Relaxed crystal structures

Zn16PbGe15Sb32 (P-4), relaxed in HSEsol:
{"group": "P-4", "cell": {"a": 12.214, "c": 12.096}, "sites": [["Pb", "1a", 0, 0, 0], ["Ge", "1c", 0.5, 0.5, 0], ["Ge", "2g", 0, 0.5, -0.0005], ["Ge", "4h", 0.0006, 0.2536, 0.2531], ["Ge", "4h", 0.5001, 0.2499, 0.2499], ["Ge", "4h", 0.2503, 0.2506, 0.5004], ["Zn", "1b", 0, 0, 0.5], ["Zn", "1d", 0.5, 0.5, 0.5], ["Zn", "2g", 0, 0.5, 0.5008], ["Zn", "4h", 0.2516, 0.2528, -0.0006], ["Zn", "4h", 0.2519, 0.0001, 0.2538], ["Zn", "4h", 0.2502, 0.5002, 0.2495], ["Sb", "4h", 0.1335, 0.1341, 0.1347], ["Sb", "4h", 0.6253, 0.1243, 0.1259], ["Sb", "4h", 0.1247, 0.6251, 0.1246], ["Sb", "4h", 0.624, 0.6243, 0.1248], ["Sb", "4h", 0.3762, 0.126, 0.3765], ["Sb", "4h", 0.1257, 0.3774, 0.3771], ["Sb", "4h", 0.8756, 0.126, 0.3754], ["Sb", "4h", 0.6248, 0.3751, 0.3745]]}

SrZn15SnGe15Sb32 (P-4), relaxed in HSEsol:
{"group": "P-4", "cell": {"a": 12.273, "c": 12.252}, "sites": [["Sr", "1a", 0, 0, 0], ["Ge", "1c", 0.5, 0.5, 0], ["Ge", "2g", 0, 0.5, -0.0014], ["Ge", "4h", 0.0093, 0.2626, 0.2543], ["Ge", "4h", 0.4986, 0.2497, 0.2484], ["Ge", "4h", 0.2536, 0.2546, 0.5007], ["Sn", "1b", 0, 0, 0.5], ["Zn", "1d", 0.5, 0.5, 0.5], ["Zn", "2g", 0, 0.5, 0.5043], ["Zn", "4h", 0.2511, 0.2528, -0.0049], ["Zn", "4h", 0.2552, 0.0078, 0.2522], ["Zn", "4h", 0.2514, 0.499, 0.2464], ["Sb", "4h", 0.1432, 0.1479, 0.1438], ["Sb", "4h", 0.6255, 0.1231, 0.1284], ["Sb", "4h", 0.1232, 0.6245, 0.1257], ["Sb", "4h", 0.6247, 0.6263, 0.1206], ["Sb", "4h", 0.378, 0.1272, 0.3787], ["Sb", "4h", 0.1278, 0.3847, 0.3831], ["Sb", "4h", 0.8693, 0.1355, 0.3649], ["Sb", "4h", 0.6229, 0.3769, 0.371]]}

Zn16Ge15Sb32Te (P-4), relaxed in HSEsol:
{"group": "P-4", "cell": {"a": 12.216, "c": 12.123}, "sites": [["Te", "1a", 0, 0, 0], ["Ge", "1c", 0.5, 0.5, 0], ["Ge", "2g", 0, 0.5, -0.0006], ["Ge", "4h", 0.0018, 0.2556, 0.2551], ["Ge", "4h", 0.4998, 0.2504, 0.2491], ["Ge", "4h", 0.2508, 0.2513, 0.5005], ["Zn", "1b", 0, 0, 0.5], ["Zn", "1d", 0.5, 0.5, 0.5], ["Zn", "2g", 0, 0.5, 0.5039], ["Zn", "4h", 0.2515, 0.2525, -0.0012], ["Zn", "4h", 0.2521, -0.0016, 0.2555], ["Zn", "4h", 0.2501, 0.5001, 0.2492], ["Sb", "4h", 0.1388, 0.1388, 0.1412], ["Sb", "4h", 0.6255, 0.1243, 0.126], ["Sb", "4h", 0.1241, 0.6253, 0.125], ["Sb", "4h", 0.6251, 0.6249, 0.1246], ["Sb", "4h", 0.376, 0.127, 0.3755], ["Sb", "4h", 0.1264, 0.3802, 0.3795], ["Sb", "4h", 0.8762, 0.127, 0.376], ["Sb", "4h", 0.6245, 0.3756, 0.3739]]}

Zn16Ge15Sb32Po (P-4), relaxed in HSEsol:
{"group": "P-4", "cell": {"a": 12.219, "c": 12.139}, "sites": [["Po", "1a", 0, 0, 0], ["Ge", "1c", 0.5, 0.5, 0], ["Ge", "2g", 0, 0.5, -0.0007], ["Ge", "4h", 0.0018, 0.2561, 0.2555], ["Ge", "4h", 0.4999, 0.2505, 0.2492], ["Ge", "4h", 0.2509, 0.2514, 0.5006], ["Zn", "1b", 0, 0, 0.5], ["Zn", "1d", 0.5, 0.5, 0.5], ["Zn", "2g", 0, 0.5, 0.5036], ["Zn", "4h", 0.2519, 0.2531, -0.0013], ["Zn", "4h", 0.2527, -0.0012, 0.2564], ["Zn", "4h", 0.2501, 0.5001, 0.2491], ["Sb", "4h", 0.1405, 0.1407, 0.143], ["Sb", "4h", 0.6255, 0.1241, 0.1262], ["Sb", "4h", 0.1242, 0.6253, 0.1249], ["Sb", "4h", 0.6247, 0.6247, 0.1245], ["Sb", "4h", 0.3765, 0.1273, 0.3761], ["Sb", "4h", 0.1265, 0.3803, 0.3797], ["Sb", "4h", 0.8762, 0.1271, 0.376], ["Sb", "4h", 0.6245, 0.3757, 0.3738]]}

Zn16Ge15BiSb31Te (P1), relaxed in HSEsol:
{"group": "P1", "cell": {"a": 12.202, "b": 12.217, "c": 12.127, "alpha": 89.66, "beta": 89.8, "gamma": 89.92}, "sites": [["Bi", "1a", 0.0207, 0.0155, 0.0146], ["Te", "1a", 0.171, 0.1756, 0.1775], ["Ge", "1a", 0.5045, 0.5023, 0.0041], ["Ge", "1a", -0.0008, 0.5016, -0.0005], ["Ge", "1a", 0.5001, 0, 0.0002], ["Ge", "1a", 1.0003, 0.2687, 0.2641], ["Ge", "1a", 0.9977, 0.7474, 0.2504], ["Ge", "1a", 0.2514, 0.9959, 0.7466], ["Ge", "1a", 0.7465, -0.0015, 0.7472], ["Ge", "1a", 0.5002, 0.2494, 0.2501], ["Ge", "1a", 0.501, 0.7519, 0.2495], ["Ge", "1a", 0.2506, 0.4989, 0.7524], ["Ge", "1a", 0.7486, 0.4988, 0.7502], ["Ge", "1a", 0.2507, 0.251, 0.5023], ["Ge", "1a", 0.749, 0.7486, 0.4986], ["Ge", "1a", 0.2509, 0.75, 0.4988], ["Ge", "1a", 0.7491, 0.2505, 0.4991], ["Zn", "1a", -0.0001, 0.0018, 0.4998], ["Zn", "1a", 0.4999, 0.5002, 0.4999], ["Zn", "1a", -0.0007, 0.5068, 0.5109], ["Zn", "1a", 0.5065, -0.0011, 0.5047], ["Zn", "1a", 0.2563, 0.2585, 0.992], ["Zn", "1a", 0.7494, 0.7496, 0.9963], ["Zn", "1a", 0.2502, 0.7481, -0.0025], ["Zn", "1a", 0.7491, 0.2478, -0.0025], ["Zn", "1a", 0.2634, 0.9946, 0.265], ["Zn", "1a", 0.7519, -0.001, 0.2493], ["Zn", "1a", 0.9962, 0.7501, 0.7459], ["Zn", "1a", -0.0046, 0.2477, 0.7473], ["Zn", "1a", 0.2502, 0.5005, 0.2505], ["Zn", "1a", 0.7512, 0.4997, 0.2501], ["Zn", "1a", 0.4982, 0.7478, 0.7504], ["Zn", "1a", 0.4992, 0.2513, 0.753], ["Sb", "1a", 0.8702, 0.8684, 0.1266], ["Sb", "1a", 0.1282, 0.8658, 0.8653], ["Sb", "1a", 0.8679, 0.124, 0.8683], ["Sb", "1a", 0.6253, 0.1241, 0.1253], ["Sb", "1a", 0.3736, 0.8746, 0.1236], ["Sb", "1a", 0.1198, 0.374, 0.8729], ["Sb", "1a", 0.8739, 0.6246, 0.8724], ["Sb", "1a", 0.1246, 0.6249, 0.1248], ["Sb", "1a", 0.8743, 0.3745, 0.1226], ["Sb", "1a", 0.6225, 0.874, 0.8738], ["Sb", "1a", 0.3731, 0.1217, 0.8738], ["Sb", "1a", 0.6288, 0.6281, 0.1263], ["Sb", "1a", 0.3764, 0.3765, 0.125], ["Sb", "1a", 0.6247, 0.3757, 0.8774], ["Sb", "1a", 0.3763, 0.6223, 0.8774], ["Sb", "1a", 0.383, 0.1262, 0.384], ["Sb", "1a", 0.6259, 0.8759, 0.3749], ["Sb", "1a", 0.128, 0.6278, 0.6292], ["Sb", "1a", 0.873, 0.3755, 0.6246], ["Sb", "1a", 0.1268, 0.388, 0.3884], ["Sb", "1a", 0.8756, 0.6221, 0.3777], ["Sb", "1a", 0.3777, 0.8733, 0.6223], ["Sb", "1a", 0.6235, 0.127, 0.6262], ["Sb", "1a", 0.8765, 0.1273, 0.3738], ["Sb", "1a", 0.1222, 0.8737, 0.3748], ["Sb", "1a", 0.1254, 0.1242, 0.6256], ["Sb", "1a", 0.8723, 0.8754, 0.6217], ["Sb", "1a", 0.6241, 0.3753, 0.3736], ["Sb", "1a", 0.3759, 0.6254, 0.3734], ["Sb", "1a", 0.3754, 0.3752, 0.6265], ["Sb", "1a", 0.624, 0.6245, 0.6253]]}

Zn15InGe15BiSb32 (P1), relaxed in HSEsol:
{"group": "P1", "cell": {"a": 12.257, "b": 12.252, "c": 12.178, "alpha": 89.9, "beta": 89.96, "gamma": 90.04}, "sites": [["Bi", "1a", -0.0009, -0.0037, -0.0047], ["Sb", "1a", 0.1275, 0.1293, 0.1482], ["Ge", "1a", 0.5031, 0.5018, -0.0032], ["Ge", "1a", -0.0022, 0.5025, 0.0011], ["Ge", "1a", 0.5025, -0.0029, 0.0022], ["Ge", "1a", 1.0003, 0.2585, 0.2581], ["Ge", "1a", 0.9974, 0.745, 0.2548], ["Ge", "1a", 0.2548, 0.9938, 0.7431], ["Ge", "1a", 0.7429, 0.0019, 0.7441], ["Ge", "1a", 0.5023, 0.2486, 0.2512], ["Ge", "1a", 0.5009, 0.7497, 0.2496], ["Ge", "1a", 0.2508, 0.502, 0.7492], ["Ge", "1a", 0.7507, 0.4996, 0.7502], ["Ge", "1a", 0.2506, 0.2511, 0.5016], ["Ge", "1a", 0.7494, 0.7488, 0.5007], ["Ge", "1a", 0.2512, 0.7492, 0.4995], ["Ge", "1a", 0.7487, 0.2505, 0.4994], ["Zn", "1a", -0.0002, -0.0004, 0.4999], ["Zn", "1a", 0.5004, 0.5001, 0.5], ["Zn", "1a", -0.0006, 0.5005, 0.5024], ["Zn", "1a", 0.5006, -0.0007, 0.4951], ["In", "1a", 0.2505, 0.2506, 1.0019], ["Zn", "1a", 0.7489, 0.7476, 0.9996], ["Zn", "1a", 0.2531, 0.7482, 0.0017], ["Zn", "1a", 0.7481, 0.2509, 0.0012], ["Zn", "1a", 0.255, 0.998, 0.2587], ["Zn", "1a", 0.7497, -0.001, 0.255], ["Zn", "1a", 1.0004, 0.7473, 0.7433], ["Zn", "1a", -0.005, 0.2479, 0.742], ["Zn", "1a", 0.2483, 0.5029, 0.2522], ["Zn", "1a", 0.7496, 0.501, 0.2493], ["Zn", "1a", 0.4994, 0.7493, 0.7501], ["Zn", "1a", 0.5038, 0.2524, 0.7478], ["Sb", "1a", 0.8632, 0.8616, 0.1387], ["Sb", "1a", 0.1408, 0.8576, 0.8583], ["Sb", "1a", 0.8581, 0.1363, 0.86], ["Sb", "1a", 0.6266, 0.1234, 0.1264], ["Sb", "1a", 0.3746, 0.8752, 0.127], ["Sb", "1a", 0.1162, 0.3797, 0.8676], ["Sb", "1a", 0.8753, 0.6265, 0.8732], ["Sb", "1a", 0.124, 0.6261, 0.1256], ["Sb", "1a", 0.8751, 0.3751, 0.1254], ["Sb", "1a", 0.6255, 0.8742, 0.8743], ["Sb", "1a", 0.3819, 0.1174, 0.8685], ["Sb", "1a", 0.6249, 0.6254, 0.1241], ["Sb", "1a", 0.3829, 0.3827, 0.131], ["Sb", "1a", 0.6272, 0.3743, 0.8754], ["Sb", "1a", 0.3743, 0.6251, 0.8758], ["Sb", "1a", 0.3767, 0.1273, 0.3772], ["Sb", "1a", 0.6244, 0.8732, 0.3757], ["Sb", "1a", 0.1262, 0.6231, 0.6223], ["Sb", "1a", 0.8731, 0.3767, 0.6224], ["Sb", "1a", 0.1265, 0.3807, 0.3811], ["Sb", "1a", 0.8737, 0.6205, 0.3792], ["Sb", "1a", 0.381, 0.8733, 0.6188], ["Sb", "1a", 0.6195, 0.1252, 0.6188], ["Sb", "1a", 0.8757, 0.1272, 0.3763], ["Sb", "1a", 0.1237, 0.8724, 0.3761], ["Sb", "1a", 0.1271, 0.1227, 0.6248], ["Sb", "1a", 0.8727, 0.8762, 0.6245], ["Sb", "1a", 0.6253, 0.3756, 0.3744], ["Sb", "1a", 0.376, 0.6253, 0.3747], ["Sb", "1a", 0.3753, 0.3757, 0.6263], ["Sb", "1a", 0.6248, 0.6242, 0.6263]]}

Zn16PbGe15Sb31I (P1), relaxed in HSEsol:
{"group": "P1", "cell": {"a": 12.216, "b": 12.236, "c": 12.141, "alpha": 89.58, "beta": 89.92, "gamma": 90.06}, "sites": [["Pb", "1a", 0.03, 0.0187, 0.0159], ["I", "1a", 0.1706, 0.1847, 0.1864], ["Ge", "1a", 0.5052, 0.5019, 0.0015], ["Ge", "1a", -0.0002, 0.5028, -0.0001], ["Ge", "1a", 0.5022, -0.0008, -0.0002], ["Ge", "1a", 0.9892, 0.2797, 0.2726], ["Ge", "1a", 0.9956, 0.7482, 0.2495], ["Ge", "1a", 0.2514, 0.9923, 0.7456], ["Ge", "1a", 0.747, 0.0001, 0.748], ["Ge", "1a", 0.5018, 0.2495, 0.2494], ["Ge", "1a", 0.5023, 0.7505, 0.2484], ["Ge", "1a", 0.2495, 0.4979, 0.7519], ["Ge", "1a", 0.749, 0.499, 0.7505], ["Ge", "1a", 0.2491, 0.2505, 0.5035], ["Ge", "1a", 0.7487, 0.7495, 0.4986], ["Ge", "1a", 0.251, 0.7495, 0.4984], ["Ge", "1a", 0.7476, 0.2506, 0.5005], ["Zn", "1a", 0.0003, 0.0026, 0.5009], ["Zn", "1a", 0.4998, 0.5007, 0.5011], ["Zn", "1a", -0.0042, 0.5079, 0.512], ["Zn", "1a", 0.5061, -0.0026, 0.5022], ["Zn", "1a", 0.2674, 0.2647, 0.9835], ["Zn", "1a", 0.7523, 0.751, 0.9983], ["Zn", "1a", 0.2484, 0.7473, -0.0064], ["Zn", "1a", 0.7491, 0.2453, -0.0062], ["Zn", "1a", 0.2742, 0.9834, 0.2713], ["Zn", "1a", 0.7538, -0.0043, 0.2463], ["Zn", "1a", 0.9978, 0.7506, 0.745], ["Zn", "1a", -0.0085, 0.2453, 0.7497], ["Zn", "1a", 0.2501, 0.5027, 0.2502], ["Zn", "1a", 0.7498, 0.5008, 0.251], ["Zn", "1a", 0.4982, 0.748, 0.7508], ["Zn", "1a", 0.4994, 0.2501, 0.7514], ["Sb", "1a", 0.8753, 0.8715, 0.1233], ["Sb", "1a", 0.1275, 0.866, 0.8648], ["Sb", "1a", 0.8702, 0.1202, 0.8722], ["Sb", "1a", 0.6264, 0.1238, 0.1253], ["Sb", "1a", 0.3754, 0.8715, 0.1207], ["Sb", "1a", 0.1186, 0.373, 0.8733], ["Sb", "1a", 0.8747, 0.6256, 0.872], ["Sb", "1a", 0.1243, 0.6263, 0.1254], ["Sb", "1a", 0.8713, 0.3765, 0.1205], ["Sb", "1a", 0.624, 0.8732, 0.8737], ["Sb", "1a", 0.3747, 0.1186, 0.8718], ["Sb", "1a", 0.6293, 0.6273, 0.1245], ["Sb", "1a", 0.3785, 0.3786, 0.1258], ["Sb", "1a", 0.6246, 0.3747, 0.8761], ["Sb", "1a", 0.3757, 0.6212, 0.8766], ["Sb", "1a", 0.383, 0.1279, 0.3837], ["Sb", "1a", 0.6262, 0.8759, 0.3734], ["Sb", "1a", 0.1276, 0.6268, 0.628], ["Sb", "1a", 0.8725, 0.375, 0.6256], ["Sb", "1a", 0.1274, 0.3919, 0.3916], ["Sb", "1a", 0.8747, 0.6231, 0.3778], ["Sb", "1a", 0.3786, 0.8728, 0.6208], ["Sb", "1a", 0.6223, 0.1251, 0.6252], ["Sb", "1a", 0.8743, 0.1272, 0.375], ["Sb", "1a", 0.1213, 0.8733, 0.375], ["Sb", "1a", 0.1251, 0.1238, 0.628], ["Sb", "1a", 0.8718, 0.8762, 0.6223], ["Sb", "1a", 0.6238, 0.3758, 0.3747], ["Sb", "1a", 0.3765, 0.6258, 0.3735], ["Sb", "1a", 0.3748, 0.3749, 0.6267], ["Sb", "1a", 0.6243, 0.625, 0.626]]}

HgZn15Ge15Sb32Po (P-4), relaxed in HSEsol:
{"group": "P-4", "cell": {"a": 12.246, "c": 12.15}, "sites": [["Po", "1a", 0, 0, 0], ["Ge", "1c", 0.5, 0.5, 0], ["Ge", "2g", 0, 0.5, -0.0007], ["Ge", "4h", 0.0017, 0.256, 0.2553], ["Ge", "4h", 0.5, 0.2487, 0.2484], ["Ge", "4h", 0.2489, 0.2498, 0.5012], ["Zn", "1b", 0, 0, 0.5], ["Hg", "1d", 0.5, 0.5, 0.5], ["Zn", "2g", 0, 0.5, 0.5031], ["Zn", "4h", 0.2519, 0.2535, -0.0014], ["Zn", "4h", 0.2527, -0.0006, 0.2561], ["Zn", "4h", 0.2482, 0.4988, 0.247], ["Sb", "4h", 0.1404, 0.141, 0.1426], ["Sb", "4h", 0.6253, 0.1233, 0.1257], ["Sb", "4h", 0.1237, 0.6253, 0.1242], ["Sb", "4h", 0.624, 0.6251, 0.1245], ["Sb", "4h", 0.3763, 0.1272, 0.3768], ["Sb", "4h", 0.1263, 0.3798, 0.3797], ["Sb", "4h", 0.8773, 0.1258, 0.3754], ["Sb", "4h", 0.6302, 0.3711, 0.3685]]}

CdZn15Ge15Sb32Po (P-4), relaxed in HSEsol:
{"group": "P-4", "cell": {"a": 12.249, "c": 12.149}, "sites": [["Po", "1a", 0, 0, 0], ["Ge", "1c", 0.5, 0.5, 0], ["Ge", "2g", 0, 0.5, -0.0004], ["Ge", "4h", 0.0018, 0.2561, 0.2552], ["Ge", "4h", 0.4999, 0.2483, 0.2481], ["Ge", "4h", 0.2486, 0.2494, 0.5013], ["Zn", "1b", 0, 0, 0.5], ["Cd", "1d", 0.5, 0.5, 0.5], ["Zn", "2g", 0, 0.5, 0.5031], ["Zn", "4h", 0.252, 0.2536, -0.0014], ["Zn", "4h", 0.2525, -0.0007, 0.256], ["Zn", "4h", 0.2485, 0.4992, 0.2473], ["Sb", "4h", 0.1404, 0.1411, 0.1424], ["Sb", "4h", 0.6253, 0.1232, 0.1255], ["Sb", "4h", 0.1238, 0.6252, 0.1243], ["Sb", "4h", 0.624, 0.6251, 0.1246], ["Sb", "4h", 0.3762, 0.127, 0.3768], ["Sb", "4h", 0.1264, 0.3798, 0.3797], ["Sb", "4h", 0.8776, 0.1257, 0.3753], ["Sb", "4h", 0.6304, 0.3699, 0.3681]]}

Zn16Ge15BiSb31Se (P1), relaxed in HSEsol:
{"group": "P1", "cell": {"a": 12.13, "b": 12.157, "c": 12.091, "alpha": 89.46, "beta": 89.49, "gamma": 89.58}, "sites": [["Bi", "1a", 0.0213, 0.0181, 0.0143], ["Se", "1a", 0.1638, 0.1714, 0.1739], ["Ge", "1a", 0.5023, 0.5021, 0.0024], ["Ge", "1a", 0.0002, 0.5014, 0], ["Ge", "1a", 0.4996, 0.0008, 0.0007], ["Ge", "1a", 1.0091, 0.2623, 0.2602], ["Ge", "1a", 0.9981, 0.7495, 0.2496], ["Ge", "1a", 0.2505, 0.9967, 0.7493], ["Ge", "1a", 0.747, -0.0021, 0.7466], ["Ge", "1a", 0.5015, 0.2505, 0.2512], ["Ge", "1a", 0.4991, 0.7532, 0.2498], ["Ge", "1a", 0.2509, 0.4984, 0.7526], ["Ge", "1a", 0.7489, 0.4987, 0.7502], ["Ge", "1a", 0.2519, 0.2514, 0.5034], ["Ge", "1a", 0.7488, 0.7492, 0.4983], ["Ge", "1a", 0.2509, 0.7519, 0.4992], ["Ge", "1a", 0.7517, 0.2505, 0.4989], ["Zn", "1a", 0.0011, 0.0013, 0.5004], ["Zn", "1a", 0.501, 0.5005, 0.5002], ["Zn", "1a", -0.0012, 0.5055, 0.5054], ["Zn", "1a", 0.5047, 0.0005, 0.5023], ["Zn", "1a", 0.2504, 0.255, 1.0048], ["Zn", "1a", 0.748, 0.7491, 0.9966], ["Zn", "1a", 0.2492, 0.7501, -0.0019], ["Zn", "1a", 0.7505, 0.2478, -0.0019], ["Zn", "1a", 0.2561, 1.0054, 0.2586], ["Zn", "1a", 0.7524, -0.0005, 0.2483], ["Zn", "1a", 0.9963, 0.7475, 0.7451], ["Zn", "1a", -0.0027, 0.2489, 0.7481], ["Zn", "1a", 0.2514, 0.5022, 0.2506], ["Zn", "1a", 0.7532, 0.4982, 0.2483], ["Zn", "1a", 0.4983, 0.7487, 0.7497], ["Zn", "1a", 0.4985, 0.2494, 0.7549], ["Sb", "1a", 0.8697, 0.8698, 0.1238], ["Sb", "1a", 0.125, 0.8649, 0.8656], ["Sb", "1a", 0.8679, 0.1245, 0.8669], ["Sb", "1a", 0.626, 0.1244, 0.125], ["Sb", "1a", 0.3697, 0.8771, 0.1238], ["Sb", "1a", 0.1212, 0.3714, 0.8752], ["Sb", "1a", 0.8733, 0.6244, 0.873], ["Sb", "1a", 0.1258, 0.6251, 0.1248], ["Sb", "1a", 0.8775, 0.3705, 0.1226], ["Sb", "1a", 0.6218, 0.8734, 0.8735], ["Sb", "1a", 0.369, 0.1242, 0.8781], ["Sb", "1a", 0.6265, 0.6263, 0.1256], ["Sb", "1a", 0.3762, 0.3775, 0.1264], ["Sb", "1a", 0.6245, 0.3738, 0.8775], ["Sb", "1a", 0.3748, 0.6245, 0.8765], ["Sb", "1a", 0.3807, 0.1257, 0.3816], ["Sb", "1a", 0.6252, 0.8773, 0.3737], ["Sb", "1a", 0.1258, 0.6254, 0.626], ["Sb", "1a", 0.8755, 0.3756, 0.6239], ["Sb", "1a", 0.1282, 0.3862, 0.3852], ["Sb", "1a", 0.8749, 0.6225, 0.375], ["Sb", "1a", 0.3778, 0.875, 0.6229], ["Sb", "1a", 0.6231, 0.1264, 0.6252], ["Sb", "1a", 0.8785, 0.1244, 0.3719], ["Sb", "1a", 0.123, 0.8764, 0.3727], ["Sb", "1a", 0.1245, 0.1243, 0.6258], ["Sb", "1a", 0.874, 0.8741, 0.6211], ["Sb", "1a", 0.6258, 0.3764, 0.3739], ["Sb", "1a", 0.3758, 0.625, 0.3747], ["Sb", "1a", 0.3778, 0.3748, 0.6268], ["Sb", "1a", 0.6232, 0.6245, 0.6251]]}

Zn16Ge15BiSb31Po (P1), relaxed in HSEsol:
{"group": "P1", "cell": {"a": 12.214, "b": 12.23, "c": 12.132, "alpha": 89.73, "beta": 89.89, "gamma": 90.02}, "sites": [["Bi", "1a", 0.021, 0.0162, 0.0151], ["Po", "1a", 0.1769, 0.1772, 0.1813], ["Ge", "1a", 0.5047, 0.5025, 0.0037], ["Ge", "1a", 0.9988, 0.5012, 0.9996], ["Ge", "1a", 0.5004, -0.0004, 0.0002], ["Ge", "1a", 0.9965, 0.2696, 0.2644], ["Ge", "1a", 0.9978, 0.7471, 0.2505], ["Ge", "1a", 0.2514, 0.9958, 0.746], ["Ge", "1a", 0.7466, 0.9988, 0.7474], ["Ge", "1a", 0.5004, 0.2495, 0.2497], ["Ge", "1a", 0.5019, 0.7503, 0.2493], ["Ge", "1a", 0.2505, 0.499, 0.7521], ["Ge", "1a", 0.7487, 0.499, 0.7501], ["Ge", "1a", 0.2499, 0.2512, 0.5018], ["Ge", "1a", 0.7492, 0.7487, 0.4988], ["Ge", "1a", 0.251, 0.7487, 0.4993], ["Ge", "1a", 0.7482, 0.2504, 0.4995], ["Zn", "1a", -0.0005, 0.0021, 0.4996], ["Zn", "1a", 0.4996, 0.5001, 0.5001], ["Zn", "1a", 0.999, 0.5071, 0.5117], ["Zn", "1a", 0.5064, 0.998, 0.5044], ["Zn", "1a", 0.2587, 0.2595, 0.9869], ["Zn", "1a", 0.7503, 0.7498, 0.9966], ["Zn", "1a", 0.25, 0.7473, 0.9971], ["Zn", "1a", 0.7484, 0.2483, 0.9972], ["Zn", "1a", 0.2673, 0.9874, 0.2681], ["Zn", "1a", 0.7515, 0.999, 0.2497], ["Zn", "1a", 0.9963, 0.7506, 0.7466], ["Zn", "1a", 0.9951, 0.2477, 0.7469], ["Zn", "1a", 0.2493, 0.4999, 0.2505], ["Zn", "1a", 0.7506, 0.5002, 0.2506], ["Zn", "1a", 0.4985, 0.7481, 0.7504], ["Zn", "1a", 0.4997, 0.2514, 0.7519], ["Sb", "1a", 0.8707, 0.8689, 0.1273], ["Sb", "1a", 0.1286, 0.8666, 0.866], ["Sb", "1a", 0.868, 0.1246, 0.8687], ["Sb", "1a", 0.6254, 0.1241, 0.1253], ["Sb", "1a", 0.3752, 0.8722, 0.1232], ["Sb", "1a", 0.1196, 0.3745, 0.8721], ["Sb", "1a", 0.8743, 0.6246, 0.8725], ["Sb", "1a", 0.1244, 0.6247, 0.1248], ["Sb", "1a", 0.8722, 0.3758, 0.1225], ["Sb", "1a", 0.6231, 0.8739, 0.8741], ["Sb", "1a", 0.3747, 0.1209, 0.8721], ["Sb", "1a", 0.6297, 0.6279, 0.126], ["Sb", "1a", 0.3763, 0.3765, 0.1245], ["Sb", "1a", 0.6245, 0.3761, 0.8768], ["Sb", "1a", 0.3766, 0.6224, 0.877], ["Sb", "1a", 0.3834, 0.1266, 0.3839], ["Sb", "1a", 0.6259, 0.8753, 0.3748], ["Sb", "1a", 0.1279, 0.628, 0.6301], ["Sb", "1a", 0.8727, 0.3756, 0.6247], ["Sb", "1a", 0.1253, 0.3881, 0.3884], ["Sb", "1a", 0.8756, 0.6223, 0.378], ["Sb", "1a", 0.3775, 0.873, 0.6222], ["Sb", "1a", 0.6231, 0.1265, 0.6261], ["Sb", "1a", 0.8751, 0.1277, 0.3746], ["Sb", "1a", 0.1222, 0.8724, 0.3763], ["Sb", "1a", 0.1254, 0.1242, 0.6255], ["Sb", "1a", 0.8724, 0.8758, 0.6221], ["Sb", "1a", 0.6239, 0.3753, 0.374], ["Sb", "1a", 0.3757, 0.6247, 0.3732], ["Sb", "1a", 0.3749, 0.3751, 0.6265], ["Sb", "1a", 0.6242, 0.6246, 0.6253]]}
